Relaxed structures from a DFT study of Ruddlesden-Popper Sr2TiO4 with 2 K for Sr and 2 Ta for Ti in 4 formula units; lowest arrangement found, stress-free

They can include metastable forms, forms that only their symmetry keeps from distorting, and reference structures, such as a clean host or a free molecule. Many lattices were held, and may come from another functional. Learned potentials proposed many of the starting structures, and made any amorphous part.

A crystal, started in the Ruddlesden–Popper n = 1 structure (KSr3TaTiO8), loosely relaxed in PBEsol with the lattice free:
{"group": "Pmma", "cell": {"a": 5.569, "b": 5.556, "c": 12.692}, "sites": [["K", "2e", 0.25, 0, 0.4031], ["O", "2e", 0.25, 0, 0.6061], ["O", "2e", 0.25, 0, 0.9116], ["O", "2f", 0.25, 0.5, 0.0897], ["O", "2f", 0.25, 0.5, 0.4067], ["O", "8l", 0.0042, 0.2545, 0.756], ["Sr", "2e", 0.25, 0, 0.1022], ["Sr", "2f", 0.25, 0.5, 0.6039], ["Sr", "2f", 0.25, 0.5, 0.8977], ["Ta", "2f", 0.25, 0.5, 0.2506], ["Ti", "2e", 0.25, 0, 0.7491]]}

A crystal, started in the Ruddlesden–Popper n = 1 structure (KSr3TaTiO8), loosely relaxed in PBEsol with the lattice free:
{"group": "Pm", "cell": {"a": 5.574, "b": 5.555, "c": 12.679, "beta": 90.29}, "sites": [["K", "1a", 0.9984, 0, 0.1541], ["K", "1b", 0.9982, 0.5, 0.3499], ["O", "1a", 0.0102, 0, 0.6624], ["O", "1a", 0.4938, 0, 0.1528], ["O", "1a", 0.5156, 0, 0.8424], ["O", "1a", 0.97, 0, 0.3572], ["O", "1b", 0.0246, 0.5, 0.1503], ["O", "1b", 0.4799, 0.5, 0.6613], ["O", "1b", 0.5044, 0.5, 0.3443], ["O", "1b", 0.9874, 0.5, 0.8379], ["O", "2c", 0.2513, 0.2449, 0.5025], ["O", "2c", 0.2545, 0.2516, 0.9902], ["O", "2c", 0.7429, 0.2473, 0.5116], ["O", "2c", 0.7433, 0.2541, 0.9987], ["Sr", "1a", 0.4926, 0, 0.6504], ["Sr", "1a", 0.5077, 0, 0.3523], ["Sr", "1a", 0.9913, 0, 0.8529], ["Sr", "1b", 0.0029, 0.5, 0.6461], ["Sr", "1b", 0.4924, 0.5, 0.147], ["Sr", "1b", 0.5007, 0.5, 0.853], ["Ta", "1b", 0.4984, 0.5, 0.5002], ["Ta", "1b", 0.998, 0.5, 0.0005], ["Ti", "1a", 0.4966, 0, 0.0017], ["Ti", "1a", 0.9984, 0, 0.4999]]}

A crystal, started in the Ruddlesden–Popper n = 1 structure (KSr3TaTiO8), loosely relaxed in PBEsol with the lattice free:
{"group": "P2_1/m", "cell": {"a": 5.571, "b": 5.55, "c": 12.679, "beta": 90.23}, "sites": [["K", "2e", 0, 0.25, 0.599], ["O", "2e", 0.0101, 0.75, 0.9129], ["O", "2e", 0.0288, 0.25, 0.3995], ["O", "2e", 0.4804, 0.25, 0.9086], ["O", "2e", 0.4946, 0.75, 0.402], ["O", "4f", 0.2543, 0.5038, 0.7519], ["O", "4f", 0.2564, 0.0011, 0.2389], ["Sr", "2e", 0.0077, 0.25, 0.8955], ["Sr", "2e", 0.4938, 0.25, 0.3986], ["Sr", "2e", 0.4972, 0.75, 0.8997], ["Ta", "2e", 0.0001, 0.75, 0.7501], ["Ti", "2e", 0.4981, 0.75, 0.251]]}

A crystal, started in the Ruddlesden–Popper n = 1 structure (KSr3TaTiO8), loosely relaxed in PBEsol with the lattice free:
{"group": "Amm2", "cell": {"a": 5.556, "b": 5.55, "c": 12.682}, "sites": [["K", "2b", 0.5, 0, 0.8551], ["O", "2a", 0, 0, 0.1652], ["O", "2a", 0, 0, 0.852], ["O", "2b", 0.5, 0, 0.3462], ["O", "2b", 0.5, 0, 0.6579], ["O", "8f", 0.2442, 0.2478, 0.5076], ["Sr", "2a", 0, 0, 0.3561], ["Sr", "2a", 0, 0, 0.6538], ["Sr", "2b", 0.5, 0, 0.1508], ["Ta", "2b", 0.5, 0, 0.5022], ["Ti", "2a", 0, 0, 0.9996]]}

A crystal, started in the Ruddlesden–Popper n = 1 structure (KSr3TaTiO8), loosely relaxed in PBEsol with the lattice free:
{"group": "Pmm2", "cell": {"a": 5.56, "b": 5.561, "c": 12.657}, "sites": [["K", "1b", 0, 0.5, 0.351], ["K", "1d", 0.5, 0.5, 0.8486], ["O", "1a", 0, 0, 0.3429], ["O", "1a", 0, 0, 0.6615], ["O", "1b", 0, 0.5, 0.1532], ["O", "1b", 0, 0.5, 0.8411], ["O", "1c", 0.5, 0, 0.16], ["O", "1c", 0.5, 0, 0.847], ["O", "1d", 0.5, 0.5, 0.3457], ["O", "1d", 0.5, 0.5, 0.6493], ["O", "4i", 0.2474, 0.244, 0.0026], ["O", "4i", 0.2537, 0.2456, 0.5034], ["Sr", "1a", 0, 0, 0.1476], ["Sr", "1a", 0, 0, 0.8538], ["Sr", "1b", 0, 0.5, 0.6456], ["Sr", "1c", 0.5, 0, 0.3519], ["Sr", "1c", 0.5, 0, 0.6489], ["Sr", "1d", 0.5, 0.5, 0.1492], ["Ta", "1a", 0, 0, 0.4969], ["Ta", "1b", 0, 0.5, 0.9975], ["Ti", "1c", 0.5, 0, 0.9953], ["Ti", "1d", 0.5, 0.5, 0.4981]]}

A crystal, started in the Ruddlesden–Popper n = 1 structure (KSr3TaTiO8), relaxed in PBEsol with the lattice free:
{"group": "Cm", "cell": {"a": 5.557, "b": 5.554, "c": 12.729, "beta": 90.1}, "sites": [["K", "2a", 0.0027, 0.5, 0.1562], ["O", "2a", 0.001, 0, 0.8389], ["O", "2a", 0.0023, 0, 0.1522], ["O", "2a", 0.4926, 0, 0.3528], ["O", "2a", 0.4954, 0, 0.6602], ["O", "4b", 0.2487, 0.251, 0.504], ["O", "4b", 0.2521, 0.2499, 0.9907], ["Sr", "2a", 0.0014, 0.5, 0.8465], ["Sr", "2a", 0.0041, 0, 0.6429], ["Sr", "2a", 0.0063, 0, 0.3591], ["Ta", "2a", 0.002, 0, 0.0031], ["Ti", "2a", 0.0059, 0.5, 0.502]]}

A crystal, started in the Ruddlesden–Popper n = 1 structure (KSr3TaTiO8), relaxed in r2SCAN+rVV10 with the lattice free:
{"group": "P4mm", "cell": {"a": 3.926, "c": 12.772}, "sites": [["K", "1b", 0.5, 0.5, 0.156], ["O", "1a", 0, 0, 0.1522], ["O", "1a", 0, 0, 0.84], ["O", "1b", 0.5, 0.5, 0.3525], ["O", "1b", 0.5, 0.5, 0.6599], ["O", "2c", 0, 0.5, 0.5036], ["O", "2c", 0, 0.5, 0.9915], ["Sr", "1a", 0, 0, 0.3578], ["Sr", "1a", 0, 0, 0.6431], ["Sr", "1b", 0.5, 0.5, 0.8465], ["Ta", "1a", 0, 0, 0.0039], ["Ti", "1b", 0.5, 0.5, 0.5014]]}

A crystal, started in the Ruddlesden–Popper n = 1 structure (KSr3TaTiO8), relaxed in LDA with the lattice free:
{"group": "P4mm", "cell": {"a": 3.891, "c": 12.584}, "sites": [["K", "1b", 0.5, 0.5, 0.156], ["O", "1a", 0, 0, 0.1542], ["O", "1a", 0, 0, 0.8388], ["O", "1b", 0.5, 0.5, 0.3516], ["O", "1b", 0.5, 0.5, 0.6604], ["O", "2c", 0, 0.5, 0.5037], ["O", "2c", 0, 0.5, 0.991], ["Sr", "1a", 0, 0, 0.3583], ["Sr", "1a", 0, 0, 0.6426], ["Sr", "1b", 0.5, 0.5, 0.8467], ["Ta", "1a", 0, 0, 0.0039], ["Ti", "1b", 0.5, 0.5, 0.5015]]}
